Relaxed surfaces of LiNi5Sn3 (P6322)

Miller indices refer to the conventional cell with roughly a = 7.4 Å, c = 5.3 Å. A slab's termination, or an adsorbate's site, needn't be the most stable one. Unless it was free, the lattice is the bulk crystal's, which may come from another functional.

A (10-10) slab with O added as an adsorbate (4 Li, 20 Ni, 1 O and 12 Sn atoms), relaxed in RPBE with the first 24 atoms held:
37
Lattice="5.3779 0 0 0 7.5765 0 0 0 25.2199" pbc="T T F"
Sn 2.168 2.421 5.609
Sn 0.521 5.155 5.609
Li 4.033 0 5.676
Ni 1.344 0 6.223
Ni 4.845 2.834 6.153
Ni 3.222 4.743 6.153
Ni 2.757 1.435 7.951
Ni 5.31 6.141 7.951
Sn 5.375 1.218 8.061
Ni 1.344 3.788 8.065
Sn 2.692 6.359 8.061
Ni 4.033 3.788 8.326
Sn 2.664 2.53 10.248
Sn 0.025 5.047 10.248
Li 1.344 0 10.271
Ni 4.033 0 10.273
Ni 0.007 2.491 10.262
Ni 2.682 5.085 10.262
Ni 1.344 3.788 12.447
Li 4.033 3.788 12.449
Ni 2.696 1.297 12.458
Sn 5.353 1.258 12.472
Sn 2.714 6.318 12.472
Ni 5.371 6.279 12.458
Ni 1.372 0.042 14.401
Ni 4.066 7.544 14.491
Ni 5.247 2.454 14.649
Sn 2.53 2.675 14.671
Sn 0.023 5.082 14.709
Ni 2.688 5.312 14.969
Ni 2.638 0.785 16.422
Ni 4.084 3.693 16.578
Ni 1.027 6.443 16.63
Sn 5.313 1.106 16.867
Sn 3.556 6.116 17.366
Li 1.316 3.859 17.545
O 5.168 2.877 17.902

A (10-10) slab with O added as an adsorbate (4 Li, 20 Ni, 1 O and 12 Sn atoms), relaxed in RPBE with the first 24 atoms held:
37
Lattice="5.3779 0 0 0 7.5765 0 0 0 25.2199" pbc="T T F"
Sn 2.168 2.421 5.609
Sn 0.521 5.155 5.609
Li 4.033 0 5.676
Ni 1.344 0 6.223
Ni 4.845 2.834 6.153
Ni 3.222 4.743 6.153
Ni 2.757 1.435 7.951
Ni 5.31 6.141 7.951
Sn 5.375 1.218 8.061
Ni 1.344 3.788 8.065
Sn 2.692 6.359 8.061
Ni 4.033 3.788 8.326
Sn 2.664 2.53 10.248
Sn 0.025 5.047 10.248
Li 1.344 0 10.271
Ni 4.033 0 10.273
Ni 0.007 2.491 10.262
Ni 2.682 5.085 10.262
Ni 1.344 3.788 12.447
Li 4.033 3.788 12.449
Ni 2.696 1.297 12.458
Sn 5.353 1.258 12.472
Sn 2.714 6.318 12.472
Ni 5.371 6.279 12.458
Ni 1.291 7.464 14.438
Ni 2.783 5.126 14.64
Ni 4.029 0.003 14.668
Sn 2.675 2.511 14.688
Sn 0.151 4.967 14.652
Ni 0.068 2.261 14.87
Ni 4.024 3.873 16.42
Ni 1.826 1.003 16.569
Ni 0.148 6.604 16.737
Sn 2.917 6.237 16.988
Sn 4.551 1.434 17.21
Li 1.208 3.814 17.502
O 1.2 5.614 17.974

A (10-10) slab with O added as an adsorbate (4 Li, 20 Ni, 1 O and 12 Sn atoms), relaxed in RPBE with the first 24 atoms held:
37
Lattice="5.3779 0 0 0 7.5765 0 0 0 25.2199" pbc="T T F"
Sn 2.168 2.421 5.609
Sn 0.521 5.155 5.609
Li 4.033 0 5.676
Ni 1.344 0 6.223
Ni 4.845 2.834 6.153
Ni 3.222 4.743 6.153
Ni 2.757 1.435 7.951
Ni 5.31 6.141 7.951
Sn 5.375 1.218 8.061
Ni 1.344 3.788 8.065
Sn 2.692 6.359 8.061
Ni 4.033 3.788 8.326
Sn 2.664 2.53 10.248
Sn 0.025 5.047 10.248
Li 1.344 0 10.271
Ni 4.033 0 10.273
Ni 0.007 2.491 10.262
Ni 2.682 5.085 10.262
Ni 1.344 3.788 12.447
Li 4.033 3.788 12.449
Ni 2.696 1.297 12.458
Sn 5.353 1.258 12.472
Sn 2.714 6.318 12.472
Ni 5.371 6.279 12.458
Ni 4.028 7.536 14.449
Ni 1.343 0.009 14.452
Ni 2.616 5.019 14.595
Sn 2.57 2.444 14.672
Sn 0.003 4.977 14.746
Ni 5.258 2.096 15.178
Ni 3.859 3.893 16.511
Ni 0.071 7.045 16.486
Sn 2.798 6.543 16.693
Ni 1.725 1.346 16.827
Li 1.327 3.933 17.37
Sn 4.601 1.588 17.808
O 2.741 2.743 17.769

A (10-10) slab with CO added as an adsorbate (1 C, 4 Li, 20 Ni, 1 O and 12 Sn atoms), relaxed in RPBE with the first 24 atoms held:
38
Lattice="5.3779 0 0 0 7.5765 0 0 0 25.2199" pbc="T T F"
Sn 2.168 2.421 5.609
Sn 0.521 5.155 5.609
Li 4.033 0 5.676
Ni 1.344 0 6.223
Ni 4.845 2.834 6.153
Ni 3.222 4.743 6.153
Ni 2.757 1.435 7.951
Ni 5.31 6.141 7.951
Sn 5.375 1.218 8.061
Ni 1.344 3.788 8.065
Sn 2.692 6.359 8.061
Ni 4.033 3.788 8.326
Sn 2.664 2.53 10.248
Sn 0.025 5.047 10.248
Li 1.344 0 10.271
Ni 4.033 0 10.273
Ni 0.007 2.491 10.262
Ni 2.682 5.085 10.262
Ni 1.344 3.788 12.447
Li 4.033 3.788 12.449
Ni 2.696 1.297 12.458
Sn 5.353 1.258 12.472
Sn 2.714 6.318 12.472
Ni 5.371 6.279 12.458
Ni 1.4 0.099 14.412
Ni 4.03 0.045 14.623
Sn 2.521 2.605 14.605
Ni 5.234 2.595 14.598
Sn 5.375 5.142 14.753
Ni 2.667 5.259 14.903
Ni 1.151 6.543 16.596
Sn 0.036 1.204 16.741
Ni 3.857 3.405 16.706
Ni 2.686 1.127 16.822
Li 1.269 3.914 17.153
Sn 3.661 6.113 17.245
C 3.01 2.498 18.131
O 2.814 2.6 19.301

A (10-10) slab with CO added as an adsorbate (1 C, 4 Li, 20 Ni, 1 O and 12 Sn atoms), relaxed in RPBE with the first 24 atoms held:
38
Lattice="5.3779 0 0 0 7.5765 0 0 0 25.2199" pbc="T T F"
Sn 2.168 2.421 5.609
Sn 0.521 5.155 5.609
Li 4.033 0 5.676
Ni 1.344 0 6.223
Ni 4.845 2.834 6.153
Ni 3.222 4.743 6.153
Ni 2.757 1.435 7.951
Ni 5.31 6.141 7.951
Sn 5.375 1.218 8.061
Ni 1.344 3.788 8.065
Sn 2.692 6.359 8.061
Ni 4.033 3.788 8.326
Sn 2.664 2.53 10.248
Sn 0.025 5.047 10.248
Li 1.344 0 10.271
Ni 4.033 0 10.273
Ni 0.007 2.491 10.262
Ni 2.682 5.085 10.262
Ni 1.344 3.788 12.447
Li 4.033 3.788 12.449
Ni 2.696 1.297 12.458
Sn 5.353 1.258 12.472
Sn 2.714 6.318 12.472
Ni 5.371 6.279 12.458
Ni 1.394 0.05 14.406
Ni 4.06 0.001 14.533
Sn 2.495 2.628 14.621
Ni 5.18 2.577 14.62
Sn 0.019 5.111 14.735
Ni 2.691 5.262 14.911
Ni 2.666 0.908 16.524
Ni 1.083 6.467 16.627
Sn 0.025 1.174 16.744
Ni 3.932 3.383 16.78
Li 1.35 3.832 17.114
Sn 3.679 6.139 17.207
C 3.529 3.231 18.487
O 3.317 3.085 19.626

A (10-10) slab (4 Li, 20 Ni and 12 Sn atoms), relaxed in RPBE with the first 24 atoms held:
36
Lattice="5.3779 0 0 0 7.5765 0 0 0 25.2199" pbc="T T F"
Sn 2.168 2.421 5.609
Sn 0.521 5.155 5.609
Li 4.033 0 5.676
Ni 1.344 0 6.223
Ni 4.845 2.834 6.153
Ni 3.222 4.743 6.153
Ni 2.757 1.435 7.951
Ni 5.31 6.141 7.951
Sn 5.375 1.218 8.061
Ni 1.344 3.788 8.065
Sn 2.692 6.359 8.061
Ni 4.033 3.788 8.326
Sn 2.664 2.53 10.248
Sn 0.025 5.047 10.248
Li 1.344 0 10.271
Ni 4.033 0 10.273
Ni 0.007 2.491 10.262
Ni 2.682 5.085 10.262
Ni 1.344 3.788 12.447
Li 4.033 3.788 12.449
Ni 2.696 1.297 12.458
Sn 5.353 1.258 12.472
Sn 2.714 6.318 12.472
Ni 5.371 6.279 12.458
Ni 1.337 0.003 14.393
Sn 2.655 2.577 14.654
Sn 5.351 5.013 14.666
Ni 4.016 7.57 14.664
Ni 0.036 2.357 14.773
Ni 2.588 5.222 14.764
Ni 3.994 3.797 16.5
Ni 2.113 0.979 16.57
Ni 0.488 6.645 16.566
Sn 4.807 1.38 17.119
Li 1.324 3.799 17.068
Sn 3.16 6.225 17.104
